Relaxed surfaces of PBO4 (I-4)

Miller indices refer to the conventional cell with roughly a = 4.3 Å, c = 6.6 Å. A slab's termination, or an adsorbate's site, needn't be the most stable one. Unless it was free, the lattice is the bulk crystal's, which may come from another functional.

A (100) slab (5 B, 20 O and 5 P atoms), relaxed in r2SCAN+rVV10:
30
Lattice="4.306 0 0 0 6.655 0 0 0 24.4819" pbc="T T F"
O 0.628 5.771 6.772
O 3.065 0.788 7.359
P 0.001 6.573 7.796
B 2.227 1.412 8.234
O 0.944 1.055 8.459
O 2.742 2.481 8.961
O 3.703 5.87 9.061
O 1.03 4.188 9.454
P 2.132 3.358 10.091
B 4.302 5.034 10.054
O 3.265 4.188 10.682
O 0.628 5.82 11.129
O 1.528 2.495 11.202
O 3.192 0.86 11.616
P 0 0.007 12.241
B 2.153 1.674 12.241
O 1.114 0.86 12.866
O 2.778 2.495 13.28
O 3.678 5.82 13.353
O 1.041 4.188 13.799
P 2.174 3.358 14.391
B 0.004 5.034 14.428
O 3.276 4.188 15.028
O 0.603 5.87 15.421
O 1.564 2.481 15.521
O 3.362 1.055 16.023
B 2.079 1.412 16.248
P 4.305 6.573 16.686
O 1.241 0.788 17.123
O 3.678 5.771 17.71

A (100) slab (5 B, 20 O and 5 P atoms), relaxed in r2SCAN+rVV10 with the first 12 atoms held:
30
Lattice="4.306 0 0 0 6.655 0 0 0 23.9909" pbc="T T F"
P 2.153 3.327 10.088
B 0 4.991 10.088
O 3.268 4.172 10.712
O 0.624 5.81 11.126
O 1.529 2.483 11.203
O 3.191 0.845 11.617
P 0 0 12.241
B 2.153 1.664 12.241
O 1.115 0.845 12.865
O 2.777 2.483 13.279
O 3.682 5.81 13.356
O 1.038 4.172 13.77
O 0.548 5.731 6.786
O 2.964 0.728 7.305
O 0.985 2.09 7.402
P 4.149 6.499 7.782
B 2.197 1.66 7.971
O 0.755 1.074 8.514
O 2.79 2.451 8.986
O 3.662 5.829 9.088
O 1.042 4.17 9.47
P 2.168 3.348 14.379
B 0.012 5.024 14.423
O 3.269 4.177 15.027
O 0.613 5.84 15.424
O 1.55 2.474 15.51
O 3.363 1.043 15.982
B 2.078 1.385 16.207
P 4.27 6.507 16.739
O 1.257 0.764 17.11

A (112) slab (5 B, 20 O and 5 P atoms), relaxed in r2SCAN+rVV10 with the first 12 atoms held:
30
Lattice="4.5103 0 0 0 6.0897 0 0 0 24.9289" pbc="T T F"
O 2.465 1.815 11.313
O 0.192 5.742 11.37
O 4.307 3.392 11.802
O 1.997 4.274 11.825
P 2.854 3.045 12.139
B 0.599 4.567 12.139
O 2.647 2.698 13.616
O 0.41 4.86 13.559
O 2.252 0.347 14.048
O 4.451 1.23 14.071
P 0.799 0 14.385
B 3.054 1.522 14.385
O 2.031 1.762 6.782
O 3.846 3.456 7.283
O 1.535 4.241 7.447
P 2.393 2.911 7.585
B 0.247 4.239 7.898
O 4.408 4.963 9.02
O 2.291 2.718 9.145
O 1.865 0.343 9.565
O 4.074 1.267 9.601
P 0.413 0.042 9.903
B 2.66 1.553 9.886
O 2.876 1.786 15.791
O 0.569 5.624 15.842
O 2.364 4.191 16.29
B 1.017 4.353 16.259
O 0.164 3.341 16.502
P 3.174 2.904 16.825
O 2.928 2.566 18.204
